Relaxed structures from a DFT study of a Ga dangling bond (backed by three N) near the interface of Si3N4 on the polar faces of GaN

They can include metastable forms and reference structures, such as a clean host or a free molecule. Learned potentials proposed many of the starting structures, and made any amorphous part.

A reaction's end (FGa75H22N146Si50), relaxed in r2SCAN:
294
Lattice="11.4786 0 0 -0.4415 11.4701 0 -0.2932 -0.2245 23.9293" pbc="T T T"
H 7.248 10.319 0.016
N 10.169 1.236 0.446
N 0.041 6.637 0.546
N 9.192 4.411 0.678
N 1.697 0.437 0.836
N 7.004 1.971 0.79
N 3.854 2.72 0.839
N 0.77 3.571 0.844
N 6.146 4.986 0.755
N 2.178 8.862 0.821
N 10.548 9.642 0.775
N 4.318 11.093 0.782
N 3.069 5.78 0.856
N 8.313 7.362 0.918
N 5.275 8.083 0.882
N 7.427 10.411 1.005
Ga 8.747 2.507 1.247
Ga 10.142 7.847 1.34
Ga 9.241 10.976 1.312
Ga 6.542 0.281 1.446
Ga 3.385 0.906 1.446
Ga 0.414 1.683 1.357
Ga 5.706 3.179 1.402
Ga 10.957 4.882 1.415
Ga 4.765 6.265 1.401
Ga 1.796 7.034 1.355
Ga 0.852 10.186 1.375
Ga 2.595 4.091 1.459
Ga 7.856 5.568 1.451
Ga 7.008 8.621 1.547
Ga 3.928 9.34 1.484
N 0.364 1.746 3.331
N 8.804 2.511 3.262
N 10.973 4.838 3.333
N 1.703 7.095 3.338
N 10.113 7.854 3.301
N 9.228 10.944 3.29
N 6.544 0.204 3.396
N 3.484 0.953 3.396
N 5.666 3.267 3.362
N 2.581 4.008 3.4
N 7.883 5.556 3.371
N 4.827 6.322 3.371
N 3.92 9.368 3.402
N 0.824 10.127 3.35
N 7.01 8.619 3.452
Ga 1.691 0.455 3.974
Ga 10.098 1.244 3.981
Ga 7.022 2.003 3.955
Ga 3.913 2.74 4.015
Ga 0.812 3.517 3.986
Ga 9.216 4.274 3.974
Ga 6.111 5.036 4.013
Ga 3.036 5.814 3.969
Ga -0.042 6.61 4
Ga 8.358 7.341 4.005
Ga 5.239 8.087 4.047
Ga 2.132 8.866 4.008
Ga 10.538 9.653 3.965
Ga 7.464 10.432 3.998
Ga 4.354 11.161 4.044
N 1.696 0.464 5.946
N 10.097 1.231 5.944
N 7.016 1.993 5.927
N 0.817 3.52 5.941
N 9.217 4.279 5.924
N 3.034 5.815 5.931
N -0.057 6.591 5.943
N 8.347 7.348 5.946
N 10.533 9.654 5.924
N 7.46 10.418 5.95
N 3.915 2.748 5.963
N 6.121 5.038 5.956
N 5.237 8.099 5.981
N 2.14 8.879 5.955
N 4.353 11.163 5.987
Ga 6.568 0.214 6.591
Ga 3.457 0.971 6.6
Ga 0.385 1.739 6.601
Ga 8.77 2.499 6.582
Ga 5.683 3.249 6.587
Ga 2.591 4.033 6.575
Ga 10.982 4.8 6.569
Ga 7.889 5.558 6.558
Ga 4.792 6.306 6.595
Ga 1.72 7.088 6.577
Ga 10.108 7.879 6.58
Ga 7.011 8.629 6.57
Ga 3.905 9.374 6.597
Ga 0.818 10.155 6.598
Ga 9.22 10.92 6.598
N 8.766 2.501 8.539
N 5.677 3.241 8.54
N 2.598 4.032 8.528
N 10.986 4.809 8.515
N 7.882 5.568 8.496
N 4.796 6.295 8.544
N 1.724 7.087 8.518
N 10.109 7.898 8.524
N 7.002 8.632 8.515
N 3.905 9.36 8.536
N 6.554 0.199 8.553
N 3.459 0.974 8.553
N 0.394 1.743 8.573
N 0.825 10.15 8.565
N 9.216 10.923 8.558
Ga 9.21 4.307 9.124
Ga -0.048 6.61 9.127
Ga 8.338 7.357 9.114
Ga 5.241 8.087 9.142
Ga 1.716 0.452 9.234
Ga 10.098 1.238 9.189
Ga 6.999 1.98 9.189
Ga 3.902 2.757 9.199
Ga 0.843 3.548 9.181
Ga 6.133 5.022 9.157
Ga 3.02 5.806 9.196
Ga 2.147 8.857 9.193
Ga 10.544 9.671 9.236
Ga 7.446 10.402 9.182
Ga 4.325 11.144 9.161
N -0.05 6.648 11.05
N 8.343 7.377 11.031
N 0.844 3.592 11.139
N 9.203 4.343 11.052
N 6.144 4.985 11.111
N 3.011 5.807 11.148
N 5.249 8.05 11.082
N 2.162 8.825 11.146
N 4.278 11.093 11.097
N 1.723 0.441 11.21
N 10.094 1.259 11.15
N 7 1.956 11.162
N 3.894 2.759 11.157
N 10.544 9.718 11.226
N 7.431 10.399 11.157
Ga 10.968 4.883 11.635
Ga 6.471 0.153 11.727
Ga 8.779 2.569 11.707
Ga 7.874 5.627 11.717
Ga 4.8 6.251 11.71
Ga 10.093 7.898 11.713
Ga 7.001 8.588 11.71
Ga 3.491 0.964 11.822
Ga 0.4 1.784 11.751
Ga 5.667 3.214 11.773
Ga 1.684 7.061 11.828
Ga 3.933 9.284 11.759
Ga 9.152 10.995 11.824
Ga 2.594 4.054 11.91
Ga 0.912 10.097 11.886
H 0.515 2.02 13.272
H 3.744 1.111 13.439
F -0.445 11.27 13.416
N 6.011 -0.05 13.547
N 8.919 2.952 13.567
N 10.796 5.21 13.578
N 8.095 5.793 13.631
N 4.978 6.077 13.614
N 10.011 7.846 13.622
N 6.971 8.266 13.601
N 5.518 3.104 13.836
N 2.904 4.202 13.809
N 1.417 7.143 13.757
N 4.046 8.679 13.761
N 8.913 0.004 13.942
N 1.546 9.809 13.913
H -0.001 4.575 14.012
H 6.482 3.324 14.107
Si 9.147 4.58 14.087
H 4.281 9.617 14.128
Si 8.413 7.435 14.155
Si 5.48 7.587 14.204
Si 4.513 4.603 14.333
Si -0.205 6.849 14.264
H 0.292 2.839 14.365
Si 2.366 8.386 14.518
H 9.174 10.934 14.461
Si 5.449 1.274 14.574
Si 6.868 11.164 14.622
H 1.412 1.525 14.694
Si 8.723 1.713 14.718
Si 0.449 10.739 14.694
N 0.49 3.415 15.194
N 7.138 1.366 15.266
Si 2.155 3.831 15.303
N 1.359 0.815 15.412
N 9.178 4.347 15.757
N 10.659 10.552 15.819
N 4.599 0.332 15.944
N 9.983 1.825 15.935
N 3.252 2.522 15.867
N 5.685 7.616 15.916
N 8.503 7.883 15.864
N 6.58 10.146 15.931
N -0.361 6.791 16.013
N 4.642 4.687 16.06
Si 10.559 3.453 16.205
N 2.767 8.13 16.22
Si 11.161 0.738 16.386
Si 2.904 0.889 16.419
N 1.961 5.218 16.4
H 9.044 5.156 16.352
Si 7.045 8.564 16.446
Si 9.873 7.643 16.904
Si 4.36 7.899 16.918
Si 5.289 10.817 16.947
H 6.363 1.997 17.04
Si 4.433 3.192 16.954
N 1.601 10.46 17.087
Si 3.462 5.329 17.202
Si 0.512 5.733 17.154
Si -0.063 10.239 17.366
N 11.052 4.195 17.634
N 4.342 9.513 17.617
N 5.639 2.279 17.708
Si 2.595 9.274 17.657
H 6.842 6.056 17.827
N -0.15 0.335 18.046
N 2.485 1.37 17.997
N 10.552 8.925 17.957
N 9.428 6.485 18.085
N 4.078 6.641 18.085
N 6.89 0.096 18.18
N 3.479 3.952 18.192
N 7.136 8.745 18.157
H 2.112 0.621 18.554
N 0.645 6.698 18.602
H 8.709 2.135 18.758
Si 7.961 6.008 18.78
Si 7.407 10.335 18.886
Si 2.635 2.743 18.975
Si 5.934 1.245 19.14
Si 10.065 3.877 19.08
N 9.637 2.195 19.167
N 8.365 4.431 19.315
Si 10.594 6.513 19.375
N 2.132 8.834 19.36
Si 10.36 0.674 19.468
N 9.013 10.638 19.506
Si 10.183 9.292 19.633
Si 6.521 8.11 19.718
Si 4.292 6.257 19.82
Si 1.638 7.248 19.945
N 4.982 -0.07 19.951
N 1.268 3.025 20.002
N 10.923 4.979 20.096
N 3.783 2.305 20.154
N 5.441 4.889 20.156
N 7.523 6.852 20.248
N 6.406 2.469 20.341
N 2.591 5.839 20.291
N 9.923 7.777 20.313
N 4.912 7.903 20.266
N 6.654 9.74 20.318
Si 7.118 4.043 20.415
N 2.157 0.305 20.551
Si 1.12 4.654 20.634
N 0.006 9.881 20.63
Si 1.746 10.047 20.612
Si 4.904 3.357 20.747
Si 3.791 0.742 20.81
Si 4.8 9.724 20.806
Si 1.139 1.586 21.087
N 11 0.916 21.168
H -0.363 10.677 21.164
Si 8.718 7.375 21.465
H 0.188 8.222 21.519
N 0.724 7.354 21.565
N 3.166 9.861 21.694
Si 7.281 10.087 21.916
N 8.376 0.284 22.141
N 7.379 4.295 22.158
N 0.782 4.83 22.34
N 8.226 8.743 22.324
N 4.541 3.631 22.41
N 9.559 6.031 22.365
N 5.553 10.142 22.406
H 7.569 0.821 22.48
N 4.105 0.936 22.483
Si 9.811 1.258 22.514
N 10.135 3.032 22.523
N 1.691 2.299 22.559
H 5.515 6.118 22.552
Si -0.153 6.24 22.656
Si 8.981 4.397 22.829
Si 5.806 4.72 22.933
Si 3.449 2.406 23.047
Si 4.076 10.823 22.964
Si 0.392 3.351 23.054
H 1.946 8.635 23.728
H 10.178 9.4 23.683
H 7.968 7.292 23.837
H 5.019 7.915 23.791

A reaction's end (FGa75H22N146Si50), relaxed in r2SCAN:
294
Lattice="11.4786 0 0 -0.4415 11.4701 0 -0.2932 -0.2245 23.9293" pbc="T T T"
H 7.246 10.304 0.019
N 10.169 1.235 0.443
N 0.041 6.631 0.545
N 9.192 4.407 0.687
N 1.694 0.435 0.836
N 7.002 1.969 0.792
N 3.848 2.717 0.839
N 0.771 3.569 0.837
N 6.141 4.984 0.764
N 2.176 8.859 0.822
N 10.547 9.638 0.775
N 4.312 11.095 0.781
N 3.067 5.779 0.859
N 8.311 7.357 0.922
N 5.272 8.081 0.885
N 7.425 10.407 1.007
Ga 8.746 2.502 1.247
Ga 10.142 7.842 1.339
Ga 9.24 10.975 1.308
Ga 6.537 0.277 1.442
Ga 3.381 0.904 1.449
Ga 0.412 1.681 1.354
Ga 5.701 3.175 1.403
Ga 10.959 4.877 1.416
Ga 4.761 6.265 1.407
Ga 1.794 7.032 1.357
Ga 0.85 10.184 1.375
Ga 2.592 4.089 1.46
Ga 7.854 5.563 1.456
Ga 3.925 9.34 1.483
Ga 7.006 8.617 1.55
N 0.364 1.742 3.331
N 8.803 2.505 3.264
N 10.975 4.833 3.335
N 1.702 7.091 3.341
N 10.113 7.847 3.301
N 9.227 10.939 3.288
N 6.54 0.199 3.394
N 3.481 0.949 3.399
N 5.662 3.262 3.362
N 2.578 4.004 3.403
N 7.882 5.551 3.374
N 4.824 6.319 3.377
N 3.918 9.364 3.402
N 0.823 10.124 3.351
N 7.009 8.613 3.454
Ga 1.689 0.451 3.977
Ga 10.098 1.238 3.981
Ga 7.019 1.997 3.951
Ga 3.91 2.735 4.018
Ga 0.811 3.51 3.989
Ga 9.217 4.269 3.972
Ga 6.109 5.031 4.013
Ga 3.033 5.809 3.973
Ga -0.043 6.604 4.003
Ga 8.358 7.336 4.006
Ga 5.237 8.084 4.05
Ga 2.131 8.862 4.009
Ga 10.538 9.647 3.962
Ga 7.462 10.428 3.995
Ga 4.352 11.157 4.046
N 10.098 1.224 5.947
N 7.011 1.986 5.922
N 0.817 3.511 5.947
N 9.219 4.276 5.922
N 3.031 5.807 5.937
N -0.056 6.582 5.948
N 8.347 7.342 5.946
N 10.535 9.644 5.921
N 7.457 10.412 5.946
N 1.695 0.456 5.952
N 3.911 2.742 5.968
N 6.12 5.032 5.955
N 5.233 8.095 5.984
N 2.14 8.872 5.957
N 4.35 11.157 5.99
Ga 6.566 0.208 6.59
Ga 3.456 0.965 6.608
Ga 0.386 1.731 6.609
Ga 8.765 2.495 6.57
Ga 5.68 3.244 6.586
Ga 2.589 4.026 6.582
Ga 10.983 4.791 6.572
Ga 7.889 5.552 6.556
Ga 4.792 6.3 6.593
Ga 1.72 7.084 6.583
Ga 10.108 7.872 6.583
Ga 7.01 8.623 6.567
Ga 3.902 9.37 6.604
Ga 0.817 10.145 6.599
Ga 9.219 10.906 6.589
N 8.757 2.5 8.521
N 5.672 3.236 8.538
N 2.595 4.023 8.539
N 10.992 4.795 8.522
N 7.885 5.561 8.493
N 4.798 6.288 8.541
N 1.726 7.084 8.526
N 10.113 7.891 8.527
N 7.003 8.624 8.511
N 3.9 9.355 8.544
N 9.215 10.9 8.546
N 6.553 0.194 8.552
N 3.457 0.965 8.564
N 0.393 1.729 8.592
N 0.825 10.137 8.567
Ga 9.21 4.299 9.122
Ga -0.047 6.6 9.128
Ga 8.34 7.349 9.111
Ga 5.242 8.081 9.136
Ga 1.722 0.425 9.242
Ga 10.071 1.22 9.151
Ga 6.996 1.978 9.184
Ga 3.904 2.75 9.21
Ga 0.846 3.539 9.193
Ga 6.135 5.015 9.155
Ga 3.025 5.801 9.195
Ga 2.143 8.854 9.214
Ga 10.549 9.663 9.25
Ga 7.445 10.393 9.177
Ga 4.327 11.138 9.174
N 9.207 4.334 11.047
N -0.046 6.628 11.049
N 8.349 7.369 11.026
N 10.051 1.236 11.097
N 6.15 4.981 11.107
N 3.018 5.802 11.141
N 5.255 8.046 11.072
N 7.428 10.394 11.149
N 4.281 11.093 11.11
N 1.72 0.418 11.236
N 6.998 1.959 11.151
N 3.899 2.754 11.166
N 0.849 3.56 11.191
N 2.157 8.828 11.173
N 10.556 9.714 11.243
Ga 0.367 1.741 11.593
Ga 6.478 0.159 11.723
Ga 8.775 2.563 11.708
Ga 10.964 4.87 11.652
Ga 7.879 5.62 11.718
Ga 4.809 6.252 11.707
Ga 10.099 7.887 11.711
Ga 7.008 8.583 11.699
Ga 5.672 3.214 11.774
Ga 1.686 7.046 11.818
Ga 3.942 9.28 11.754
Ga 9.138 10.984 11.828
Ga 3.489 0.962 11.864
Ga 2.621 4.057 11.928
Ga 0.932 10.091 11.994
H -0.041 -0.118 13.357
H 3.687 1.1 13.437
F 0.081 1.668 13.38
H 10.836 10.625 13.412
N 6.094 0.022 13.555
N 8.907 2.959 13.558
N 10.804 5.192 13.586
N 8.101 5.788 13.632
N 5.029 6.1 13.602
N 10.021 7.829 13.617
N 7 8.286 13.589
N 1.421 7.115 13.741
N 4.079 8.673 13.744
N 2.955 4.278 13.806
N 8.996 0.002 13.945
N 5.58 3.134 13.865
H -0.006 4.529 14.014
N 1.594 9.794 13.985
H 6.556 3.38 14.074
Si 9.154 4.573 14.089
Si 8.422 7.431 14.147
H 4.276 9.612 14.128
Si 5.516 7.607 14.196
Si -0.201 6.835 14.266
Si 4.564 4.65 14.36
H 0.452 2.691 14.491
Si 2.406 8.324 14.492
H 9.278 10.969 14.5
Si 5.611 1.345 14.603
Si 6.947 11.185 14.629
Si 8.837 1.719 14.726
N 0.565 3.422 15.2
N 7.254 1.383 15.305
Si 2.184 3.914 15.285
Si 0.917 10.581 15.282
N 1.533 0.79 15.528
N 10.685 10.629 15.726
N 9.214 4.333 15.756
N 4.663 0.459 15.917
N 10.098 1.837 15.931
N 3.381 2.738 15.853
N 5.717 7.644 15.908
N 8.492 7.875 15.854
N 6.589 10.173 15.93
N -0.372 6.793 16.018
N 4.723 4.832 16.091
Si 10.622 3.462 16.194
N 2.83 8.033 16.18
Si -0.096 0.8 16.293
Si 3.028 1.177 16.29
H 9.051 5.124 16.365
N 1.973 5.266 16.415
Si 7.056 8.591 16.444
Si 9.824 7.595 16.905
Si 4.4 7.922 16.907
N 1.313 10.02 16.925
Si 5.279 10.862 16.929
Si 4.551 3.34 16.988
H 6.437 2.061 17.071
Si 3.467 5.396 17.214
Si 0.514 5.753 17.162
Si -0.337 10.202 17.337
N 4.269 9.569 17.544
N 11.076 4.217 17.632
Si 2.535 9.155 17.62
N 5.711 2.361 17.728
H 6.824 6.046 17.841
N 2.608 1.355 17.939
N -0.122 0.325 18.029
N 10.325 8.914 17.963
N 9.409 6.443 18.093
N 4.092 6.696 18.112
N 6.87 0.118 18.179
N 3.514 4.002 18.207
N 7.104 8.767 18.157
H 2.051 0.619 18.346
N 0.619 6.747 18.599
H 8.758 2.14 18.659
Si 7.94 5.993 18.798
Si 2.683 2.734 18.943
Si 7.389 10.36 18.887
N 9.651 2.206 19.141
Si 10.073 3.888 19.067
Si 5.932 1.273 19.156
N 8.366 4.428 19.342
Si 10.375 0.687 19.433
Si 10.578 6.514 19.379
N 2.127 8.843 19.353
N 8.993 10.671 19.517
Si 6.516 8.125 19.724
Si 10.123 9.294 19.662
Si 4.293 6.276 19.835
N 4.991 -0.064 19.956
N 1.305 3.027 19.97
Si 1.619 7.265 19.954
N 3.818 2.304 20.134
N 10.938 4.981 20.09
N 5.443 4.901 20.177
N 2.581 5.858 20.281
N 7.511 6.861 20.253
N 9.913 7.768 20.333
N 4.91 7.924 20.284
N 6.653 9.754 20.322
N 6.412 2.473 20.375
Si 7.127 4.038 20.441
N 2.156 0.317 20.516
Si 1.136 4.653 20.619
N -0.013 9.886 20.615
Si 1.733 10.061 20.595
Si 3.788 0.742 20.8
Si 4.908 3.367 20.762
Si 4.795 9.736 20.809
N 11.003 0.934 21.147
Si 1.143 1.597 21.059
H -0.37 10.703 21.127
Si 8.704 7.37 21.478
H 0.182 8.233 21.534
N 0.72 7.367 21.575
N 3.153 9.875 21.686
Si 7.274 10.096 21.921
N 8.375 0.287 22.15
N 7.375 4.302 22.179
N 0.787 4.83 22.329
N 8.216 8.747 22.327
N 4.529 3.639 22.419
N 9.556 6.026 22.371
N 5.545 10.15 22.41
H 7.574 0.827 22.499
N 4.092 0.941 22.477
Si 9.815 1.261 22.502
N 1.688 2.302 22.542
N 10.132 3.035 22.523
H 5.509 6.125 22.567
Si -0.152 6.237 22.652
Si 8.98 4.396 22.84
Si 5.799 4.726 22.944
Si 3.44 2.408 23.047
Si 0.392 3.352 23.045
Si 4.064 10.829 22.961
H 1.942 8.632 23.729
H 10.18 9.397 23.683
H 7.963 7.286 23.84
H 5.018 7.911 23.794

A reaction's end (FGa75H20N146Si50), relaxed in r2SCAN:
292
Lattice="11.4786 0 0 -0.4415 11.4701 0 -0.2932 -0.2245 23.9293" pbc="T T T"
H 7.241 10.304 0.022
N 10.161 1.234 0.446
N 0.034 6.631 0.546
N 9.185 4.406 0.689
N 1.686 0.435 0.842
N 6.994 1.968 0.798
N 3.84 2.716 0.842
N 0.763 3.568 0.839
N 6.134 4.984 0.768
N 2.168 8.859 0.83
N 10.539 9.637 0.782
N 4.303 11.092 0.783
N 3.058 5.778 0.865
N 8.305 7.358 0.926
N 5.265 8.081 0.892
N 7.417 10.406 1.011
Ga 8.739 2.501 1.25
Ga 10.135 7.841 1.346
Ga 9.232 10.975 1.314
Ga 6.529 0.276 1.446
Ga 0.403 1.681 1.359
Ga 5.692 3.175 1.408
Ga 10.952 4.877 1.42
Ga 4.753 6.264 1.413
Ga 1.785 7.031 1.364
Ga 0.842 10.185 1.383
Ga 3.373 0.903 1.454
Ga 2.584 4.088 1.465
Ga 7.847 5.563 1.46
Ga 3.917 9.34 1.491
Ga 6.999 8.616 1.557
N 0.355 1.744 3.337
N 8.796 2.507 3.269
N 10.967 4.835 3.34
N 10.105 7.848 3.308
N 9.22 10.94 3.295
N 6.532 0.199 3.399
N 3.473 0.95 3.405
N 5.654 3.263 3.368
N 2.57 4.005 3.408
N 7.875 5.553 3.381
N 4.815 6.319 3.384
N 1.692 7.092 3.35
N 3.909 9.365 3.41
N 0.815 10.125 3.359
N 7.002 8.614 3.461
Ga 1.681 0.452 3.985
Ga 10.091 1.239 3.989
Ga 7.011 1.998 3.956
Ga 3.901 2.737 4.025
Ga 0.802 3.512 3.997
Ga 9.21 4.271 3.98
Ga 6.102 5.032 4.019
Ga 3.024 5.809 3.982
Ga -0.052 6.605 4.015
Ga 8.351 7.338 4.016
Ga 2.122 8.863 4.019
Ga 10.53 9.648 3.971
Ga 7.455 10.429 4.003
Ga 5.229 8.085 4.057
Ga 4.344 11.159 4.053
N 7.003 1.989 5.927
N 9.213 4.279 5.931
N 3.021 5.808 5.947
N 10.527 9.648 5.93
N 1.686 0.459 5.96
N 10.09 1.225 5.955
N 3.901 2.746 5.976
N 0.807 3.513 5.954
N 6.113 5.035 5.961
N -0.067 6.586 5.962
N 8.342 7.348 5.957
N 5.225 8.097 5.991
N 2.13 8.876 5.967
N 7.451 10.416 5.954
N 4.343 11.16 5.996
Ga 6.559 0.21 6.597
Ga 3.448 0.967 6.615
Ga 0.378 1.734 6.619
Ga 8.758 2.497 6.577
Ga 5.672 3.247 6.591
Ga 2.577 4.026 6.597
Ga 10.977 4.792 6.587
Ga 7.882 5.557 6.563
Ga 4.783 6.302 6.6
Ga 1.711 7.088 6.594
Ga 10.101 7.88 6.601
Ga 7.002 8.628 6.577
Ga 3.893 9.373 6.612
Ga 0.807 10.149 6.614
Ga 9.213 10.909 6.602
N 8.749 2.505 8.528
N 5.664 3.241 8.542
N 10.989 4.795 8.541
N 7.877 5.569 8.5
N 4.786 6.291 8.547
N 1.716 7.09 8.536
N 6.994 8.63 8.521
N 6.548 0.197 8.559
N 3.45 0.969 8.569
N 0.385 1.73 8.599
N 2.577 4.022 8.557
N 10.107 7.908 8.551
N 3.89 9.359 8.551
N 0.814 10.144 8.584
N 9.21 10.905 8.56
Ga 9.201 4.304 9.127
Ga -0.056 6.606 9.14
Ga 8.333 7.358 9.123
Ga 5.232 8.085 9.142
Ga 10.065 1.226 9.166
Ga 6.988 1.982 9.188
Ga 3.897 2.752 9.216
Ga 0.832 3.526 9.226
Ga 6.127 5.02 9.159
Ga 3.013 5.804 9.201
Ga 2.133 8.86 9.225
Ga 7.442 10.399 9.193
Ga 4.32 11.142 9.177
Ga 1.716 0.434 9.257
Ga 10.543 9.684 9.286
N 8.344 7.38 11.037
N 10.038 1.244 11.103
N 9.195 4.344 11.05
N 6.14 4.986 11.11
N 3.002 5.801 11.147
N -0.06 6.636 11.059
N 5.244 8.049 11.078
N 4.277 11.096 11.112
N 1.724 0.422 11.241
N 6.99 1.964 11.156
N 3.894 2.758 11.17
N 0.825 3.53 11.246
N 2.142 8.838 11.182
N 7.431 10.399 11.161
N 10.552 9.75 11.319
Ga 6.475 0.158 11.721
Ga 0.345 1.698 11.672
Ga 8.767 2.57 11.7
Ga 10.953 4.874 11.659
Ga 7.869 5.627 11.719
Ga 4.795 6.253 11.709
Ga 10.091 7.902 11.735
Ga 6.998 8.591 11.706
Ga 5.665 3.218 11.778
Ga 1.674 7.054 11.819
Ga 3.93 9.285 11.753
Ga 3.489 0.965 11.867
Ga 2.61 4.053 11.933
Ga 9.129 11.008 11.888
Ga 0.923 10.108 12.023
H 3.707 1.102 13.441
F 0.048 1.266 13.416
N 6.102 0.002 13.555
N 8.945 2.948 13.551
N 10.797 5.195 13.589
N 8.083 5.773 13.634
N 5.012 6.099 13.604
N 9.999 7.816 13.631
N 6.985 8.279 13.594
N 1.404 7.124 13.741
N 4.061 8.68 13.744
N 2.955 4.267 13.804
N 9.022 -0.019 13.932
N 5.583 3.129 13.871
H -0.015 4.523 14.005
N 1.568 9.813 13.96
H 6.557 3.382 14.084
Si 9.151 4.568 14.085
H 4.265 9.617 14.127
Si 8.403 7.417 14.152
Si 5.497 7.607 14.197
Si -0.215 6.832 14.268
Si 4.559 4.645 14.362
H 0.446 2.606 14.479
Si 2.385 8.334 14.484
H 9.334 10.964 14.474
Si 5.622 1.331 14.597
Si 6.963 11.165 14.622
Si 8.855 1.703 14.71
N 0.551 3.376 15.144
N 7.272 1.367 15.287
Si 2.173 3.887 15.269
Si 0.895 10.598 15.255
N 1.541 0.792 15.547
N 10.671 10.642 15.682
N 9.21 4.325 15.75
N 4.67 0.456 15.914
N 10.09 1.828 15.935
N 3.376 2.73 15.855
N 5.697 7.641 15.908
N 8.472 7.853 15.858
N 6.592 10.165 15.931
N -0.384 6.783 16.017
N 4.713 4.829 16.092
Si 10.617 3.449 16.175
N 2.81 8.03 16.169
Si -0.096 0.801 16.284
Si 3.035 1.169 16.299
H 9.051 5.114 16.362
N 1.952 5.241 16.397
Si 7.042 8.58 16.446
Si 9.808 7.579 16.901
Si 4.378 7.919 16.903
N 1.285 10.002 16.894
Si 5.277 10.855 16.925
Si 4.545 3.338 16.988
H 6.433 2.06 17.073
Si 3.446 5.387 17.203
Si 0.502 5.743 17.155
Si -0.362 10.19 17.3
N 4.25 9.569 17.533
N 11.076 4.202 17.615
Si 2.511 9.156 17.605
N 5.704 2.359 17.728
H 6.813 6.038 17.842
N 2.612 1.342 17.948
N 10.302 8.909 17.944
N -0.135 0.307 18.012
N 9.4 6.427 18.091
N 4.064 6.69 18.104
N 6.861 0.112 18.178
N 3.5 3.997 18.203
N 7.09 8.759 18.158
H 2.038 0.612 18.341
H 8.765 2.126 18.625
N 0.61 6.74 18.591
Si 7.93 5.983 18.798
Si 2.677 2.727 18.946
Si 7.378 10.352 18.886
N 9.647 2.196 19.128
Si 10.066 3.877 19.055
Si 5.924 1.267 19.157
N 8.359 4.418 19.339
N 2.112 8.842 19.342
Si 10.369 0.676 19.423
Si 10.57 6.504 19.375
N 8.983 10.664 19.511
Si 10.115 9.289 19.648
Si 6.506 8.117 19.724
Si 4.28 6.269 19.828
Si 1.609 7.261 19.946
N 4.983 -0.068 19.957
N 1.298 3.021 19.968
N 3.81 2.301 20.139
N 10.931 4.97 20.079
N 5.433 4.896 20.173
N 2.568 5.852 20.278
N 7.503 6.853 20.252
N 9.905 7.763 20.322
N 4.898 7.916 20.276
N 6.643 9.747 20.322
N 6.404 2.467 20.377
Si 7.12 4.03 20.44
N 2.147 0.313 20.518
Si 1.127 4.647 20.616
N -0.023 9.882 20.604
Si 1.722 10.058 20.588
Si 3.78 0.737 20.801
Si 4.901 3.363 20.764
Si 4.785 9.731 20.808
N 10.992 0.931 21.141
Si 1.133 1.592 21.059
H -0.384 10.694 21.12
Si 8.699 7.367 21.474
H 0.169 8.228 21.526
N 0.709 7.363 21.568
N 3.143 9.871 21.682
Si 7.265 10.089 21.921
N 8.366 0.281 22.151
N 7.367 4.298 22.179
N 0.777 4.826 22.326
N 8.21 8.741 22.325
N 4.523 3.635 22.422
N 9.551 6.023 22.367
N 5.535 10.142 22.41
H 7.565 0.82 22.5
N 4.082 0.936 22.479
Si 9.806 1.256 22.501
N 1.678 2.298 22.542
N 10.123 3.031 22.524
H 5.501 6.121 22.567
Si -0.159 6.235 22.652
Si 8.973 4.394 22.84
Si 5.791 4.723 22.947
Si 3.431 2.404 23.049
Si 0.383 3.349 23.046
Si 4.054 10.824 22.962
H 1.933 8.632 23.737
H 10.173 9.397 23.69
H 7.957 7.288 23.844
H 5.01 7.911 23.802
